Relaxed surfaces of CoAsO4 (Cmmm)

Miller indices refer to the conventional cell with roughly a = 6.1 Å, b = 6.3 Å, c = 2.9 Å. A slab's termination, or an adsorbate's site, needn't be the most stable one. Unless it was free, the lattice is the bulk crystal's, which may come from another functional.

A (010) slab (5 As, 5 Co and 20 O atoms), relaxed in r2SCAN:
30
Lattice="2.8786 0 0 0 5.9897 0 0 0 28.7358" pbc="T T F"
O 0 0 6.991
As 1.439 0 8.103
O 1.439 1.832 8.078
O 1.439 4.158 8.078
Co 0 2.995 8.275
O 0 0 9.372
O 0 2.995 10.1
Co 0 0 11.247
O 1.439 1.208 11.269
As 1.439 2.995 11.296
O 1.439 4.782 11.269
O 0 2.995 12.463
O 0 0 13.182
As 1.439 0 14.368
O 1.439 1.797 14.368
Co 0 2.995 14.368
O 1.439 4.193 14.368
O 0 0 15.554
O 0 2.995 16.273
As 1.439 2.995 17.439
Co 0 0 17.489
O 1.439 1.208 17.466
O 1.439 4.782 17.466
O 0 2.995 18.635
O 0 0 19.364
Co 0 2.995 20.461
As 1.439 0 20.633
O 1.439 1.832 20.658
O 1.439 4.158 20.658
O 0 0 21.744

A (130) slab (6 As, 6 Co and 24 O atoms), relaxed in r2SCAN with the first 16 atoms held:
36
Lattice="2.8786 0 0 0 9.5003 0 0 0 26.2353" pbc="T T F"
O 0 6.283 10.903
Co 0 0 11.049
O 0 3.217 11.194
O 1.439 8.364 11.439
As 1.439 6.668 12.022
O 1.439 4.972 12.605
O 0 0.619 12.85
Co 0 3.836 12.995
O 0 7.052 13.141
O 1.439 2.699 13.386
As 1.439 1.003 13.969
O 1.439 8.808 14.551
O 0 4.454 14.796
Co 0 7.671 14.942
O 0 1.388 15.088
O 1.439 6.535 15.332
O 0 8.429 6.979
As 1.439 8.405 8.121
O 1.439 6.698 8.519
O 0 2.425 8.952
Co 0 5.639 9.156
O 0 8.944 9.265
O 1.439 4.502 9.35
As 1.439 2.778 10.02
O 1.439 1.119 10.688
As 1.439 4.849 15.903
O 1.439 3.175 16.586
O 0 8.305 16.719
Co 0 1.993 16.813
O 0 5.239 17.024
O 1.439 0.966 17.369
As 1.439 8.69 17.937
O 1.439 6.987 18.537
Co 0 5.785 18.786
O 0 9.088 18.972
O 1.439 4.825 19.29
